Relaxed structures: Pm-3m Ni3Ge(100) on P21/c Bi2O3(10-1)

5 cells of Ni3Ge(100) on 1 of Bi2O3(10-1), with [02-1] along [101]; the film is strained by +2.3% and −4.9% in the plane and +1.5% along its normal. The learned potential PET-MAD placed the film on the substrate, for up to three pairs of terminations. DFT then relaxed up to 6 Å on each side of the interface, with the rest of the substrate held and the rest of the film rigid, and the same atoms of each slab alone.

The interface (28 Bi, 20 Ge, 60 Ni and 42 O atoms), relaxed in r2SCAN+rVV10:
150
Lattice="7.495 0 0 0 8.0576 0 0 0 46.08" pbc="T T F"
O 7.407 3.695 6.584
Bi 5.25 4.451 6.703
Bi 0.958 5.331 7.287
O 3.081 4.641 7.503
O 6.172 6.117 7.612
O 5.322 3.447 8.52
O 2.1 1.764 8.67
Bi 7.366 2.294 8.732
O 0.859 4.277 9.128
Bi 2.692 7.829 9.233
O 4.935 0.303 9.375
Bi 3.198 3.637 9.403
Bi 5.94 6.569 9.822
O 0.506 7.623 10.047
O 3.741 5.732 10.306
O 7.144 2.383 10.934
O 2.878 0.344 11.278
Bi 4.772 1.503 11.486
Bi 0.093 4.375 11.903
O 2.3 3.798 12.01
O 5.903 7.82 11.961
Bi 0.613 0.349 12.053
Bi 3.442 5.536 12.482
O 5.35 4.414 12.734
O 1.083 6.437 12.954
O 4.515 1.62 13.705
O 0.249 3.644 13.925
Bi 2.156 2.522 14.177
O 3.281 4.286 14.63
Bi 5.028 7.688 14.6
O 7.239 0.257 14.719
Bi 5.492 3.659 14.749
Bi 0.869 6.55 15.172
O 2.776 7.673 15.424
O 6.005 5.649 15.644
O 1.942 2.409 16.395
O 5.17 0.385 16.615
Bi 7.078 1.507 16.867
Bi 2.455 4.399 17.289
O 0.707 7.8 17.32
Bi 2.918 0.37 17.439
O 4.665 3.772 17.409
Bi 5.79 5.536 17.861
O 0.203 4.414 18.114
O 3.431 6.437 18.334
O 6.863 1.62 19.084
O 2.597 3.644 19.304
Bi 4.504 2.522 19.557
Bi 7.325 7.717 19.999
Bi 0.392 3.68 20.134
O 5.664 4.249 20.054
O 2.062 0.303 20.168
Bi 3.19 6.566 20.567
O 5.065 7.705 20.759
O 0.783 5.686 21.087
O 4.148 2.3 21.677
O 7.429 0.419 21.991
Bi 2.027 1.444 22.273
Bi 4.912 4.377 22.559
O 2.997 7.704 22.698
Bi 5.25 0.208 22.842
O 7.142 3.884 23.102
Bi 0.618 5.811 23.278
O 5.854 6.302 23.334
O 2.625 4.57 23.36
O 4.791 3.131 24.346
O 1.973 1.936 24.724
Bi 6.854 2.337 24.863
Bi 2.954 3.774 25.278
O 0.073 5.567 26.061
Ni 2.253 1.264 26.443
Ni 0.777 7.218 26.928
Ni 6.85 3.875 26.969
Ni 6.1 6.215 27.026
Ni 5.313 0.453 27.117
Ni 4.631 2.783 27.068
Ni 1.54 4.898 27.066
Ni 3.183 7.36 27.051
Ni 0.036 1.438 27.166
Ni 4.001 5.202 27.15
Ge 3.802 1.287 28.71
Ge 0.844 2.994 28.74
Ni 1.637 0.536 28.751
Ni 3.044 3.698 28.81
Ge 6.849 7.795 28.811
Ni 6.072 2.181 28.866
Ge 5.356 4.501 28.867
Ni 0.061 5.385 28.907
Ge 2.354 6.162 28.888
Ni 4.644 6.894 28.858
Ni 5.329 0.537 30.582
Ni 0.097 1.326 30.583
Ni 2.331 2.122 30.578
Ni 4.567 2.932 30.607
Ni 6.844 3.729 30.627
Ni 1.592 4.543 30.606
Ni 3.844 5.34 30.63
Ni 0.846 6.993 30.606
Ni 3.099 7.779 30.591
Ni 6.092 6.169 30.651
Ni 1.591 0.522 32.394
Ge 3.839 1.327 32.394
Ni 6.088 2.133 32.394
Ge 0.841 2.939 32.394
Ni 3.09 3.745 32.394
Ge 5.338 4.551 32.394
Ni 0.092 5.356 32.394
Ge 2.34 6.162 32.394
Ni 4.589 6.968 32.394
Ge 6.837 7.774 32.394
Ni 5.338 0.522 34.181
Ni 0.092 1.327 34.181
Ni 2.34 2.133 34.181
Ni 4.589 2.939 34.181
Ni 6.837 3.745 34.181
Ni 1.591 4.551 34.181
Ni 3.839 5.356 34.181
Ni 6.088 6.162 34.181
Ni 0.841 6.968 34.181
Ni 3.09 7.774 34.181
Ge 3.839 1.328 35.945
Ge 0.841 2.939 35.945
Ge 5.338 4.551 35.945
Ge 2.34 6.162 35.945
Ge 6.837 7.774 35.945
Ni 1.59 0.521 35.962
Ni 6.087 2.133 35.962
Ni 3.089 3.744 35.962
Ni 0.091 5.356 35.962
Ni 4.588 6.968 35.962
Ni 5.338 0.521 37.739
Ni 0.092 1.327 37.748
Ni 2.34 2.133 37.739
Ni 4.589 2.938 37.748
Ni 6.837 3.744 37.739
Ni 1.591 4.55 37.748
Ni 3.839 5.356 37.739
Ni 6.088 6.161 37.748
Ni 0.841 6.967 37.739
Ni 3.09 7.773 37.748
Ni 1.594 0.521 39.494
Ge 3.841 1.328 39.485
Ni 6.091 2.133 39.494
Ge 0.843 2.94 39.485
Ni 3.093 3.744 39.494
Ge 5.34 4.551 39.485
Ni 0.095 5.356 39.494
Ge 2.342 6.163 39.485
Ni 4.592 6.967 39.494
Ge 6.839 7.774 39.485

The slab of P21/c Bi2O3(10-1) alone (28 Bi and 42 O atoms), relaxed in r2SCAN+rVV10:
70
Lattice="7.495 0 0 0 8.0576 0 0 0 32" pbc="T T F"
O 7.407 3.695 6.568
Bi 5.25 4.451 6.687
Bi 0.958 5.331 7.271
O 3.081 4.641 7.487
O 6.172 6.117 7.596
O 5.322 3.447 8.504
O 2.1 1.764 8.654
Bi 7.366 2.294 8.716
O 0.859 4.277 9.112
Bi 2.692 7.829 9.217
O 4.935 0.303 9.359
Bi 3.198 3.637 9.387
Bi 5.94 6.569 9.806
O 0.506 7.623 10.031
O 3.741 5.732 10.29
O 7.144 2.383 10.918
O 2.878 0.344 11.262
Bi 4.772 1.503 11.47
Bi 0.093 4.375 11.887
O 5.903 7.82 11.945
Bi 0.613 0.349 12.036
O 2.3 3.798 11.994
Bi 3.442 5.536 12.466
O 5.35 4.414 12.718
O 1.083 6.437 12.938
O 4.515 1.62 13.689
O 0.249 3.644 13.909
Bi 2.156 2.522 14.161
O 3.281 4.286 14.614
Bi 5.028 7.688 14.584
O 7.239 0.257 14.703
Bi 5.492 3.659 14.733
Bi 0.869 6.55 15.155
O 2.776 7.673 15.408
O 6.005 5.649 15.628
O 1.942 2.409 16.378
O 5.17 0.385 16.599
Bi 7.078 1.507 16.851
Bi 2.455 4.399 17.273
O 0.707 7.8 17.303
Bi 2.918 0.37 17.423
O 4.665 3.772 17.393
Bi 5.79 5.536 17.845
O 0.203 4.414 18.098
O 3.431 6.437 18.318
O 6.863 1.62 19.068
O 2.597 3.644 19.288
Bi 4.504 2.522 19.541
O 5.643 4.267 20.003
Bi 7.346 7.715 19.968
O 2.047 0.236 20.055
Bi 0.35 3.683 20.122
Bi 3.182 6.551 20.527
O 5.057 7.721 20.745
O 0.802 5.663 21.093
O 4.221 2.326 21.716
O 7.443 0.438 21.977
Bi 2.02 1.49 22.198
Bi 4.761 4.43 22.618
O 3.009 7.751 22.642
Bi 5.251 0.23 22.784
O 7.093 3.779 22.872
Bi 0.593 5.779 23.282
O 5.848 6.298 23.337
O 2.633 4.64 23.52
O 1.808 1.952 24.403
O 4.884 3.445 24.525
Bi 6.992 2.727 24.707
Bi 2.7 3.618 25.319
O 0.533 4.366 25.401

The strained slab of Pm-3m Ni3Ge(100) alone (20 Ge and 60 Ni atoms), relaxed in r2SCAN+rVV10:
80
Lattice="7.495 0 0 0 8.0576 0 0 0 25.6" pbc="T T F"
Ni 5.309 0.527 6.611
Ni 0.062 1.332 6.602
Ni 2.31 2.138 6.611
Ni 4.559 2.944 6.602
Ni 6.808 3.75 6.611
Ni 1.561 4.555 6.602
Ni 3.809 5.361 6.611
Ni 6.058 6.167 6.602
Ni 0.811 6.973 6.611
Ni 3.06 7.778 6.602
Ni 1.561 0.527 8.334
Ge 3.809 1.332 8.298
Ni 6.058 2.138 8.334
Ge 0.811 2.944 8.298
Ni 3.06 3.75 8.334
Ge 5.309 4.555 8.298
Ni 0.062 5.361 8.334
Ge 2.311 6.167 8.298
Ni 4.559 6.973 8.334
Ge 6.808 7.778 8.298
Ni 5.309 0.526 10.104
Ni 0.062 1.332 10.1
Ni 2.311 2.138 10.104
Ni 4.559 2.943 10.1
Ni 6.808 3.749 10.104
Ni 1.561 4.555 10.1
Ni 3.81 5.361 10.104
Ni 6.058 6.166 10.1
Ni 0.812 6.972 10.104
Ni 3.06 7.778 10.1
Ni 1.561 0.526 11.886
Ge 3.81 1.332 11.886
Ni 6.058 2.137 11.886
Ge 0.812 2.943 11.886
Ni 3.06 3.749 11.886
Ge 5.309 4.555 11.886
Ni 0.062 5.36 11.886
Ge 2.311 6.166 11.886
Ni 4.559 6.972 11.886
Ge 6.808 7.778 11.886
Ni 5.309 0.526 13.673
Ni 0.062 1.332 13.673
Ni 2.311 2.137 13.673
Ni 4.559 2.943 13.673
Ni 6.808 3.749 13.673
Ni 1.561 4.555 13.673
Ni 3.81 5.36 13.673
Ni 6.058 6.166 13.673
Ni 0.812 6.972 13.673
Ni 3.06 7.778 13.673
Ge 3.81 1.332 15.437
Ge 0.812 2.943 15.437
Ge 5.309 4.555 15.437
Ge 2.311 6.166 15.437
Ge 6.808 7.778 15.437
Ni 1.561 0.526 15.454
Ni 6.058 2.137 15.454
Ni 3.06 3.749 15.454
Ni 0.062 5.36 15.454
Ni 4.559 6.972 15.454
Ni 5.309 0.525 17.231
Ni 0.062 1.331 17.24
Ni 2.311 2.137 17.231
Ni 4.559 2.942 17.24
Ni 6.808 3.748 17.231
Ni 1.561 4.554 17.24
Ni 3.81 5.36 17.231
Ni 6.058 6.165 17.24
Ni 0.812 6.971 17.231
Ni 3.06 7.777 17.24
Ni 1.564 0.525 18.986
Ge 3.812 1.332 18.977
Ni 6.061 2.137 18.986
Ge 0.814 2.944 18.977
Ni 3.063 3.748 18.986
Ge 5.311 4.556 18.977
Ni 0.065 5.36 18.986
Ge 2.313 6.167 18.977
Ni 4.562 6.971 18.986
Ge 6.81 7.779 18.977

The interface (28 Bi, 20 Ge, 60 Ni and 42 O atoms), relaxed in r2SCAN+rVV10:
150
Lattice="7.495 0 0 0 8.0576 0 0 0 48" pbc="T T F"
O 7.407 3.695 7.253
Bi 5.25 4.451 7.372
Bi 0.958 5.331 7.955
O 3.081 4.641 8.171
O 6.172 6.117 8.281
O 5.322 3.447 9.189
O 2.1 1.764 9.339
Bi 7.366 2.294 9.401
O 0.859 4.277 9.797
Bi 2.692 7.829 9.902
O 4.935 0.303 10.043
Bi 3.198 3.637 10.072
Bi 5.94 6.569 10.49
O 0.506 7.623 10.715
O 3.741 5.732 10.974
O 7.144 2.383 11.602
O 2.878 0.344 11.946
Bi 4.772 1.503 12.154
Bi 0.093 4.375 12.572
O 5.903 7.82 12.63
Bi 0.613 0.349 12.721
O 2.3 3.798 12.679
Bi 3.442 5.536 13.15
O 5.35 4.414 13.403
O 1.083 6.437 13.623
O 4.515 1.62 14.373
O 0.249 3.644 14.593
Bi 2.156 2.522 14.846
O 3.281 4.286 15.298
Bi 5.028 7.688 15.268
O 7.239 0.257 15.388
Bi 5.492 3.659 15.418
Bi 0.869 6.55 15.84
O 2.776 7.673 16.092
O 6.005 5.649 16.313
O 1.942 2.409 17.063
O 5.17 0.385 17.283
Bi 7.078 1.507 17.536
Bi 2.455 4.399 17.958
O 0.707 7.8 17.988
Bi 2.918 0.37 18.107
O 4.665 3.772 18.077
Bi 5.79 5.536 18.53
O 0.203 4.414 18.782
O 3.431 6.437 19.002
O 6.863 1.62 19.753
O 2.597 3.644 19.973
Bi 4.504 2.522 20.225
O 2.042 0.231 20.735
O 5.647 4.271 20.696
Bi 7.33 7.709 20.653
Bi 0.362 3.697 20.808
Bi 3.178 6.549 21.222
O 5.064 7.708 21.448
O 0.795 5.687 21.789
O 4.269 2.332 22.383
O 7.452 0.441 22.659
Bi 1.98 1.478 22.846
Bi 4.859 4.419 23.241
O 3.003 7.76 23.317
Bi 5.233 0.241 23.491
O 7.084 3.845 23.623
Bi 0.585 5.779 23.986
O 2.595 4.579 24.137
O 5.85 6.32 24.051
O 1.728 1.889 25.051
O 4.851 3.331 25.11
Bi 6.96 2.59 25.5
Bi 2.805 3.501 25.873
O 0.501 4.33 26.221
Ni 0.264 4.934 28.068
Ge 4.094 0.79 28.347
Ni 6.334 1.625 28.282
Ni 3.286 3.205 28.342
Ni 4.791 6.44 28.336
Ge 7.045 7.271 28.321
Ni 1.836 8.043 28.344
Ge 5.56 3.998 28.406
Ge 2.542 5.684 28.437
Ge 1.053 2.354 28.509
Ni 0.307 0.779 30.135
Ni 2.582 1.584 30.141
Ni 4.814 2.397 30.099
Ni 7.051 3.231 30.128
Ni 1.773 4.054 30.079
Ni 4.052 4.82 30.116
Ni 6.314 5.619 30.056
Ni 1.024 6.445 30.097
Ni 3.31 7.249 30.136
Ni 5.565 8.045 30.099
Ge 4.062 0.792 31.943
Ni 6.302 1.598 31.889
Ge 1.062 2.412 31.933
Ni 3.305 3.213 31.885
Ge 5.552 4.023 31.929
Ni 0.3 4.837 31.89
Ge 2.551 5.627 31.918
Ni 4.816 6.431 31.882
Ge 7.05 7.233 31.941
Ni 1.804 8.041 31.902
Ni 0.307 0.795 33.692
Ni 2.556 1.601 33.692
Ni 4.804 2.407 33.692
Ni 7.053 3.213 33.692
Ni 1.806 4.019 33.692
Ni 4.055 4.824 33.692
Ni 6.303 5.63 33.692
Ni 1.057 6.436 33.692
Ni 3.305 7.241 33.692
Ni 5.554 8.047 33.692
Ge 4.055 0.795 35.48
Ni 6.303 1.601 35.48
Ge 1.057 2.407 35.48
Ni 3.305 3.213 35.48
Ge 5.554 4.019 35.48
Ni 0.307 4.824 35.48
Ge 2.556 5.63 35.48
Ni 4.804 6.436 35.48
Ge 7.053 7.241 35.48
Ni 1.806 8.047 35.48
Ni 0.306 0.793 37.261
Ni 2.553 1.6 37.254
Ni 4.803 2.405 37.261
Ni 7.05 3.212 37.254
Ni 1.805 4.016 37.261
Ni 4.052 4.823 37.254
Ni 6.302 5.628 37.261
Ni 1.054 6.435 37.254
Ni 3.304 7.239 37.261
Ni 5.551 8.047 37.254
Ge 4.054 0.797 39.041
Ni 6.304 1.598 39.038
Ge 1.056 2.409 39.041
Ni 3.306 3.21 39.038
Ge 5.553 4.02 39.041
Ni 0.308 4.822 39.038
Ge 2.555 5.632 39.041
Ni 4.805 6.433 39.038
Ge 7.052 7.243 39.041
Ni 1.807 8.044 39.038
Ni 2.555 1.602 40.725
Ni 7.052 3.214 40.725
Ni 4.054 4.825 40.725
Ni 1.056 6.437 40.725
Ni 5.553 8.048 40.725
Ni 0.309 0.795 40.751
Ni 4.806 2.406 40.751
Ni 1.808 4.018 40.751
Ni 6.306 5.629 40.751
Ni 3.308 7.241 40.751

The strained slab of Pm-3m Ni3Ge(100) alone (20 Ge and 60 Ni atoms), relaxed in r2SCAN+rVV10:
80
Lattice="7.495 0 0 0 8.0576 0 0 0 25.6" pbc="T T F"
Ge 4.066 0.784 6.598
Ni 6.314 1.59 6.569
Ge 1.067 2.396 6.598
Ni 3.316 3.201 6.569
Ge 5.565 4.007 6.598
Ni 0.318 4.813 6.569
Ge 2.567 5.619 6.598
Ni 4.815 6.424 6.569
Ge 7.064 7.23 6.598
Ni 1.817 8.036 6.569
Ni 0.318 0.784 8.343
Ni 2.566 1.59 8.347
Ni 4.815 2.396 8.343
Ni 7.063 3.201 8.347
Ni 1.817 4.007 8.343
Ni 4.065 4.813 8.347
Ni 6.314 5.619 8.343
Ni 1.067 6.424 8.347
Ni 3.316 7.23 8.343
Ni 5.564 8.036 8.347
Ni 6.314 1.59 10.13
Ni 3.316 3.201 10.13
Ni 0.318 4.813 10.13
Ni 4.815 6.424 10.13
Ni 1.817 8.036 10.13
Ge 4.066 0.784 10.161
Ge 1.067 2.395 10.161
Ge 5.565 4.007 10.161
Ge 2.567 5.618 10.161
Ge 7.064 7.23 10.161
Ni 0.318 0.783 11.926
Ni 2.566 1.589 11.926
Ni 4.815 2.395 11.926
Ni 7.063 3.201 11.926
Ni 1.817 4.006 11.926
Ni 4.065 4.812 11.926
Ni 6.314 5.618 11.926
Ni 1.067 6.424 11.926
Ni 3.316 7.229 11.926
Ni 5.564 8.035 11.926
Ge 4.065 0.783 13.713
Ni 6.314 1.589 13.713
Ge 1.067 2.395 13.713
Ni 3.316 3.201 13.713
Ge 5.564 4.006 13.713
Ni 0.318 4.812 13.713
Ge 2.566 5.618 13.713
Ni 4.815 6.424 13.713
Ge 7.063 7.229 13.713
Ni 1.817 8.035 13.713
Ni 0.316 0.781 15.494
Ni 2.563 1.588 15.488
Ni 4.813 2.393 15.494
Ni 7.061 3.2 15.488
Ni 1.815 4.004 15.494
Ni 4.063 4.811 15.488
Ni 6.313 5.616 15.494
Ni 1.065 6.423 15.488
Ni 3.314 7.227 15.494
Ni 5.562 8.035 15.488
Ge 4.065 0.785 17.274
Ni 6.314 1.586 17.272
Ge 1.067 2.397 17.274
Ni 3.316 3.198 17.272
Ge 5.564 4.008 17.274
Ni 0.318 4.809 17.272
Ge 2.566 5.62 17.274
Ni 4.815 6.421 17.272
Ge 7.063 7.231 17.274
Ni 1.817 8.033 17.272
Ni 0.32 0.783 18.985
Ni 2.566 1.59 18.959
Ni 4.817 2.394 18.985
Ni 7.063 3.202 18.959
Ni 1.819 4.006 18.985
Ni 4.065 4.813 18.959
Ni 6.316 5.617 18.985
Ni 1.067 6.425 18.959
Ni 3.318 7.229 18.985
Ni 5.564 8.036 18.959
